Relaxed structures from a DFT study of the reaction SiH3Cl(g) → SiH3* + Cl* (dissociative adsorption) at the two atoms of the upper terrace's last dimer (bare Si and bare Si) on otherwise H-covered Si(001)-2×1 with rebonded SB steps

They can include metastable forms and reference structures, such as a clean host or a free molecule. Learned potentials proposed many of the starting structures, and made any amorphous part.

A slab (ClH93Si205), relaxed in r2SCAN+rVV10 with the first 128 atoms held:
299
Lattice="15.3748 0 0 0 30.7495 0 0 0 27.5" pbc="T T F"
H 1.922 0.789 6
H 5.766 0.789 6
H 9.609 0.789 6
H 13.453 0.789 6
H 1.922 3.055 6
H 5.766 3.055 6
H 9.609 3.055 6
H 13.453 3.055 6
H 1.922 4.633 6
H 5.766 4.633 6
H 9.609 4.633 6
H 13.453 4.633 6
H 1.922 6.899 6
H 5.766 6.899 6
H 9.609 6.899 6
H 13.453 6.899 6
H 1.922 8.476 6
H 5.766 8.476 6
H 9.609 8.476 6
H 13.453 8.476 6
H 1.922 10.742 6
H 5.766 10.742 6
H 9.609 10.742 6
H 13.453 10.742 6
H 1.922 12.32 6
H 5.766 12.32 6
H 9.609 12.32 6
H 13.453 12.32 6
H 1.922 14.586 6
H 5.766 14.586 6
H 9.609 14.586 6
H 13.453 14.586 6
H 1.922 16.164 6
H 5.766 16.164 6
H 9.609 16.164 6
H 13.453 16.164 6
H 1.922 18.43 6
H 5.766 18.43 6
H 9.609 18.43 6
H 13.453 18.43 6
H 1.922 20.007 6
H 5.766 20.007 6
H 9.609 20.007 6
H 13.453 20.007 6
H 1.922 22.273 6
H 5.766 22.273 6
H 9.609 22.273 6
H 13.453 22.273 6
H 1.922 23.851 6
H 5.766 23.851 6
H 9.609 23.851 6
H 13.453 23.851 6
H 1.922 26.117 6
H 5.766 26.117 6
H 9.609 26.117 6
H 13.453 26.117 6
H 1.922 27.695 6
H 5.766 27.695 6
H 9.609 27.695 6
H 13.453 27.695 6
H 1.922 29.961 6
H 5.766 29.961 6
H 9.609 29.961 6
H 13.453 29.961 6
Si 1.922 1.922 6.968
Si 5.766 1.922 6.968
Si 9.609 1.922 6.968
Si 13.453 1.922 6.968
Si 1.922 5.766 6.968
Si 5.766 5.766 6.968
Si 9.609 5.766 6.968
Si 13.453 5.766 6.968
Si 1.922 9.609 6.968
Si 5.766 9.609 6.968
Si 9.609 9.609 6.968
Si 13.453 9.609 6.968
Si 1.922 13.453 6.968
Si 5.766 13.453 6.968
Si 9.609 13.453 6.968
Si 13.453 13.453 6.968
Si 1.922 17.297 6.968
Si 5.766 17.297 6.968
Si 9.609 17.297 6.968
Si 13.453 17.297 6.968
Si 1.922 21.14 6.968
Si 5.766 21.14 6.968
Si 9.609 21.14 6.968
Si 13.453 21.14 6.968
Si 1.922 24.984 6.968
Si 5.766 24.984 6.968
Si 9.609 24.984 6.968
Si 13.453 24.984 6.968
Si 1.922 28.828 6.968
Si 5.766 28.828 6.968
Si 9.609 28.828 6.968
Si 13.453 28.828 6.968
Si 0 1.922 8.327
Si 3.844 1.922 8.327
Si 7.687 1.922 8.327
Si 11.531 1.922 8.327
Si 0 5.766 8.327
Si 3.844 5.766 8.327
Si 7.687 5.766 8.327
Si 11.531 5.766 8.327
Si 0 9.609 8.327
Si 3.844 9.609 8.327
Si 7.687 9.609 8.327
Si 11.531 9.609 8.327
Si 0 13.453 8.327
Si 3.844 13.453 8.327
Si 7.687 13.453 8.327
Si 11.531 13.453 8.327
Si 0 17.297 8.327
Si 3.844 17.297 8.327
Si 7.687 17.297 8.327
Si 11.531 17.297 8.327
Si 0 21.14 8.327
Si 3.844 21.14 8.327
Si 7.687 21.14 8.327
Si 11.531 21.14 8.327
Si 0 24.984 8.327
Si 3.844 24.984 8.327
Si 7.687 24.984 8.327
Si 11.531 24.984 8.327
Si 0 28.828 8.327
Si 3.844 28.828 8.327
Si 7.687 28.828 8.327
Si 11.531 28.828 8.327
Si 0 3.843 9.63
Si 3.843 3.843 9.63
Si 7.688 3.843 9.63
Si 11.531 3.843 9.63
Si 3.863 11.526 9.615
Si 7.669 11.524 9.613
Si 11.551 11.525 9.614
Si 15.355 11.526 9.616
Si 3.863 26.911 9.615
Si 7.667 26.911 9.615
Si 11.551 26.911 9.615
Si 15.355 26.911 9.615
Si 3.871 15.381 9.673
Si 7.671 15.381 9.674
Si 11.549 15.381 9.675
Si 15.346 15.381 9.674
Si 3.875 19.219 9.712
Si 7.655 19.221 9.708
Si 11.564 19.22 9.71
Si 15.341 19.219 9.712
Si 3.867 23.057 9.668
Si 7.661 23.058 9.667
Si 11.556 23.058 9.668
Si 15.35 23.057 9.668
Si 0 7.716 9.792
Si 3.844 7.716 9.791
Si 7.686 7.716 9.792
Si 11.534 7.716 9.792
Si 3.845 30.719 9.794
Si 7.685 30.719 9.794
Si 11.533 30.719 9.794
Si 15.373 30.719 9.794
Si 1.922 3.842 10.944
Si 5.766 3.841 10.944
Si 9.609 3.84 10.944
Si 13.453 3.841 10.944
Si 1.922 11.495 10.868
Si 9.61 11.484 10.863
Si 9.608 23.067 10.948
Si 1.922 26.94 10.869
Si 9.609 26.946 10.867
Si 5.767 11.571 10.955
Si 13.453 11.574 10.958
Si 1.921 15.381 10.956
Si 9.61 15.378 10.976
Si 1.921 19.218 11.009
Si 9.609 19.232 11.002
Si 1.921 23.057 10.953
Si 5.765 26.86 10.957
Si 13.453 26.859 10.957
Si 5.773 15.428 11.077
Si 13.446 15.431 11.083
Si 5.765 23.014 11.071
Si 13.453 23.012 11.072
Si 9.61 7.746 11.23
Si 1.922 7.754 11.232
Si 5.763 7.768 11.238
Si 13.456 7.769 11.239
Si 5.766 19.225 11.172
Si 13.452 19.222 11.178
Si 1.922 30.679 11.233
Si 5.765 30.66 11.243
Si 9.609 30.681 11.232
Si 13.454 30.66 11.244
Si 1.923 13.391 12.16
Si 9.61 13.38 12.176
Si 1.922 25.044 12.161
Si 9.609 25.052 12.158
Si 5.761 13.463 12.335
Si 13.461 13.465 12.341
Si 1.918 17.269 12.309
Si 9.613 17.283 12.315
Si 1.921 21.169 12.305
Si 9.607 21.183 12.296
Si 5.766 24.971 12.337
Si 13.452 24.97 12.338
Si 1.922 2.009 12.428
Si 5.765 2.002 12.426
Si 9.609 2.008 12.429
Si 13.453 2.002 12.426
Si 1.922 5.676 12.429
Si 5.765 5.68 12.426
Si 9.609 5.671 12.427
Si 13.453 5.68 12.426
Si 1.923 9.845 12.522
Si 9.611 9.829 12.512
Si 1.922 28.589 12.525
Si 9.609 28.595 12.522
Si 5.759 9.864 12.551
Si 13.461 9.865 12.553
Si 5.761 17.28 12.556
Si 13.458 17.279 12.57
Si 5.765 21.173 12.555
Si 13.453 21.171 12.557
Si 5.764 28.561 12.557
Si 13.454 28.56 12.557
Si -0.001 2.637 13.641
Si 3.845 2.636 13.641
Si 7.686 2.636 13.642
Si 11.533 2.636 13.642
Si -0.001 5.047 13.642
Si 3.845 5.047 13.642
Si 7.686 5.046 13.641
Si 11.533 5.046 13.641
Si 0.069 13.127 13.571
Si 3.781 13.127 13.566
Si 7.735 13.079 13.562
Si 11.483 13.083 13.565
Si 0.062 25.305 13.567
Si 3.781 25.305 13.567
Si 7.75 25.317 13.564
Si 11.468 25.316 13.564
Si 0.026 10.628 13.735
Si 3.82 10.628 13.734
Si 7.705 10.59 13.729
Si 11.514 10.593 13.731
Si 0.024 27.803 13.736
Si 3.82 27.804 13.736
Si 7.711 27.811 13.733
Si 11.507 27.81 13.733
Si 0.119 17.179 13.82
Si 3.728 17.183 13.805
Si 7.794 17.236 13.812
Si 11.422 17.236 13.825
Si 0.116 21.258 13.806
Si 3.728 21.259 13.803
Si 7.803 21.286 13.799
Si 11.411 21.286 13.796
Si 8.478 15.084 14.673
Si 10.744 15.084 14.691
Si 0.723 15.059 14.906
Si 3.14 15.064 14.896
Si 0.712 23.372 14.901
Si 3.132 23.372 14.9
Si 8.399 23.392 14.899
Si 10.818 23.391 14.899
H 0 2.11 15.039
H 3.844 2.11 15.039
H 7.686 2.109 15.039
H 11.532 2.109 15.039
H -0.001 5.574 15.039
H 3.845 5.574 15.039
H 7.687 5.574 15.038
H 11.531 5.574 15.038
Si 0.719 19.223 14.988
Si 3.132 19.222 14.981
Si 8.4 19.27 14.992
Si 10.81 19.275 14.993
H 0.041 10.135 15.144
H 3.806 10.136 15.143
H 7.726 10.104 15.14
H 11.492 10.106 15.142
H 0.039 28.295 15.145
H 3.804 28.296 15.145
H 7.727 28.302 15.142
H 11.491 28.302 15.143
H 0.261 15.041 16.323
H 3.627 15.063 16.309
H 0.228 23.372 16.315
H 3.617 23.371 16.314
H 7.909 23.385 16.311
H 11.308 23.383 16.31
H 0.235 19.232 16.4
H 3.629 19.222 16.39
H 7.902 19.262 16.4
H 11.3 19.302 16.402
Cl 13.357 16.994 17.11
H 10.505 17.061 17.611
H 11.605 14.974 18.208
Si 11.705 16.448 18.216
H 11.91 16.951 19.591

A slab (ClH93Si205), relaxed in r2SCAN+rVV10 with the first 128 atoms held:
299
Lattice="15.3748 0 0 0 30.7495 0 0 0 27.5" pbc="T T F"
H 1.922 0.789 6
H 5.766 0.789 6
H 9.609 0.789 6
H 13.453 0.789 6
H 1.922 3.055 6
H 5.766 3.055 6
H 9.609 3.055 6
H 13.453 3.055 6
H 1.922 4.633 6
H 5.766 4.633 6
H 9.609 4.633 6
H 13.453 4.633 6
H 1.922 6.899 6
H 5.766 6.899 6
H 9.609 6.899 6
H 13.453 6.899 6
H 1.922 8.476 6
H 5.766 8.476 6
H 9.609 8.476 6
H 13.453 8.476 6
H 1.922 10.742 6
H 5.766 10.742 6
H 9.609 10.742 6
H 13.453 10.742 6
H 1.922 12.32 6
H 5.766 12.32 6
H 9.609 12.32 6
H 13.453 12.32 6
H 1.922 14.586 6
H 5.766 14.586 6
H 9.609 14.586 6
H 13.453 14.586 6
H 1.922 16.164 6
H 5.766 16.164 6
H 9.609 16.164 6
H 13.453 16.164 6
H 1.922 18.43 6
H 5.766 18.43 6
H 9.609 18.43 6
H 13.453 18.43 6
H 1.922 20.007 6
H 5.766 20.007 6
H 9.609 20.007 6
H 13.453 20.007 6
H 1.922 22.273 6
H 5.766 22.273 6
H 9.609 22.273 6
H 13.453 22.273 6
H 1.922 23.851 6
H 5.766 23.851 6
H 9.609 23.851 6
H 13.453 23.851 6
H 1.922 26.117 6
H 5.766 26.117 6
H 9.609 26.117 6
H 13.453 26.117 6
H 1.922 27.695 6
H 5.766 27.695 6
H 9.609 27.695 6
H 13.453 27.695 6
H 1.922 29.961 6
H 5.766 29.961 6
H 9.609 29.961 6
H 13.453 29.961 6
Si 1.922 1.922 6.968
Si 5.766 1.922 6.968
Si 9.609 1.922 6.968
Si 13.453 1.922 6.968
Si 1.922 5.766 6.968
Si 5.766 5.766 6.968
Si 9.609 5.766 6.968
Si 13.453 5.766 6.968
Si 1.922 9.609 6.968
Si 5.766 9.609 6.968
Si 9.609 9.609 6.968
Si 13.453 9.609 6.968
Si 1.922 13.453 6.968
Si 5.766 13.453 6.968
Si 9.609 13.453 6.968
Si 13.453 13.453 6.968
Si 1.922 17.297 6.968
Si 5.766 17.297 6.968
Si 9.609 17.297 6.968
Si 13.453 17.297 6.968
Si 1.922 21.14 6.968
Si 5.766 21.14 6.968
Si 9.609 21.14 6.968
Si 13.453 21.14 6.968
Si 1.922 24.984 6.968
Si 5.766 24.984 6.968
Si 9.609 24.984 6.968
Si 13.453 24.984 6.968
Si 1.922 28.828 6.968
Si 5.766 28.828 6.968
Si 9.609 28.828 6.968
Si 13.453 28.828 6.968
Si 0 1.922 8.327
Si 3.844 1.922 8.327
Si 7.687 1.922 8.327
Si 11.531 1.922 8.327
Si 0 5.766 8.327
Si 3.844 5.766 8.327
Si 7.687 5.766 8.327
Si 11.531 5.766 8.327
Si 0 9.609 8.327
Si 3.844 9.609 8.327
Si 7.687 9.609 8.327
Si 11.531 9.609 8.327
Si 0 13.453 8.327
Si 3.844 13.453 8.327
Si 7.687 13.453 8.327
Si 11.531 13.453 8.327
Si 0 17.297 8.327
Si 3.844 17.297 8.327
Si 7.687 17.297 8.327
Si 11.531 17.297 8.327
Si 0 21.14 8.327
Si 3.844 21.14 8.327
Si 7.687 21.14 8.327
Si 11.531 21.14 8.327
Si 0 24.984 8.327
Si 3.844 24.984 8.327
Si 7.687 24.984 8.327
Si 11.531 24.984 8.327
Si 0 28.828 8.327
Si 3.844 28.828 8.327
Si 7.687 28.828 8.327
Si 11.531 28.828 8.327
Si 0 3.844 9.63
Si 3.844 3.844 9.63
Si 7.688 3.843 9.63
Si 11.531 3.843 9.63
Si 3.857 11.526 9.615
Si 7.658 11.523 9.61
Si 11.541 11.527 9.618
Si 15.348 11.527 9.618
Si 3.864 26.911 9.615
Si 7.668 26.911 9.615
Si 11.551 26.911 9.615
Si 15.356 26.911 9.615
Si 3.873 15.38 9.672
Si 7.674 15.379 9.674
Si 11.559 15.38 9.67
Si 15.35 15.38 9.671
Si 3.874 19.22 9.709
Si 7.653 19.221 9.707
Si 11.565 19.221 9.708
Si 15.339 19.218 9.713
Si 3.869 23.057 9.669
Si 7.663 23.057 9.669
Si 11.557 23.057 9.668
Si 15.351 23.057 9.668
Si 3.844 7.716 9.791
Si 7.688 7.717 9.794
Si 11.536 7.716 9.792
Si 15.373 7.717 9.794
Si 3.846 30.719 9.794
Si 7.686 30.719 9.794
Si 11.533 30.719 9.794
Si 15.373 30.719 9.794
Si 1.922 3.843 10.944
Si 5.766 3.842 10.944
Si 9.61 3.841 10.944
Si 13.453 3.843 10.944
Si 1.916 11.497 10.87
Si 9.591 11.49 10.863
Si 1.922 26.94 10.869
Si 9.61 26.944 10.868
Si 5.76 11.575 10.956
Si 13.444 11.58 10.963
Si 1.924 15.38 10.954
Si 9.621 15.38 10.967
Si 1.921 19.218 11.007
Si 9.609 19.235 10.997
Si 1.922 23.056 10.953
Si 9.61 23.063 10.952
Si 5.766 26.858 10.957
Si 13.454 26.858 10.957
Si 5.775 15.425 11.077
Si 13.453 15.429 11.078
Si 5.767 23.011 11.074
Si 13.454 23.01 11.072
Si 1.922 7.756 11.233
Si 5.763 7.769 11.237
Si 9.615 7.751 11.231
Si 13.455 7.776 11.244
Si 5.764 19.225 11.17
Si 13.449 19.217 11.18
Si 1.922 30.679 11.234
Si 5.765 30.659 11.244
Si 9.61 30.681 11.233
Si 13.454 30.659 11.244
Si 1.92 13.393 12.163
Si 9.617 13.386 12.176
Si 1.923 25.043 12.161
Si 9.61 25.049 12.16
Si 5.759 13.463 12.341
Si 13.446 13.471 12.345
Si 1.921 17.269 12.306
Si 9.626 17.286 12.299
Si 1.922 21.168 12.304
Si 9.612 21.178 12.302
Si 5.767 24.969 12.339
Si 13.453 24.968 12.337
Si 1.922 2.009 12.428
Si 5.766 2.002 12.426
Si 9.61 2.009 12.428
Si 13.454 2.002 12.426
Si 1.922 5.677 12.428
Si 5.765 5.681 12.425
Si 9.611 5.674 12.427
Si 13.453 5.683 12.425
Si 1.921 9.847 12.525
Si 9.629 9.838 12.513
Si 5.758 9.865 12.55
Si 1.922 28.588 12.525
Si 9.61 28.592 12.523
Si 13.453 9.875 12.56
Si 5.759 17.279 12.55
Si 13.444 17.271 12.567
Si 5.769 21.168 12.559
Si 13.452 21.168 12.556
Si 5.765 28.559 12.558
Si 13.454 28.559 12.558
Si -0.001 2.637 13.641
Si 3.845 2.637 13.641
Si 7.686 2.637 13.641
Si 11.534 2.636 13.642
Si -0.001 5.048 13.641
Si 3.845 5.048 13.641
Si 7.687 5.048 13.64
Si 11.534 5.047 13.641
Si 0.059 13.134 13.568
Si 3.777 13.13 13.573
Si 7.732 13.059 13.568
Si 11.467 13.147 13.59
Si 0.063 25.304 13.567
Si 3.782 25.304 13.567
Si 7.752 25.312 13.566
Si 11.47 25.309 13.566
Si 0.024 10.634 13.736
Si 3.82 10.63 13.736
Si 7.716 10.574 13.721
Si 11.518 10.642 13.741
Si 0.024 27.802 13.736
Si 3.821 27.803 13.736
Si 7.712 27.808 13.734
Si 11.508 27.806 13.735
Si 0.114 17.18 13.805
Si 3.727 17.181 13.807
Si 7.799 17.249 13.789
Si 11.408 17.16 13.826
Si 0.116 21.257 13.804
Si 3.729 21.257 13.804
Si 7.809 21.275 13.805
Si 11.416 21.266 13.805
Si 8.643 15.083 14.467
Si 0.711 15.067 14.902
Si 3.132 15.066 14.905
Si 0.712 23.37 14.9
Si 3.133 23.371 14.9
Si 8.402 23.385 14.9
Si 10.822 23.379 14.9
H 0 2.111 15.039
H 3.845 2.111 15.039
H 7.687 2.112 15.039
H 11.533 2.11 15.039
H 0 5.575 15.039
H 3.845 5.575 15.039
H 7.687 5.575 15.038
H 11.532 5.574 15.039
Si 10.869 15.073 14.988
Si 0.714 19.219 14.981
Si 3.129 19.22 14.982
Si 10.835 19.227 14.983
Si 8.423 19.255 14.991
H 0.041 10.142 15.146
H 3.807 10.136 15.145
H 7.729 10.103 15.138
H 11.488 10.121 15.14
H 0.04 28.294 15.145
H 3.805 28.294 15.145
H 7.728 28.3 15.144
H 11.492 28.298 15.144
H 0.228 15.067 16.315
H 3.615 15.067 16.318
H 0.228 23.37 16.314
H 3.617 23.37 16.314
H 7.914 23.381 16.312
H 11.309 23.379 16.312
H 0.222 19.22 16.391
H 3.623 19.219 16.392
H 7.912 19.227 16.394
H 11.316 19.237 16.397
Cl 7.033 15.126 17.184
H 8.881 12.907 17.283
Si 8.443 13.988 18.19
H 9.564 14.867 18.573
H 7.762 13.438 19.381
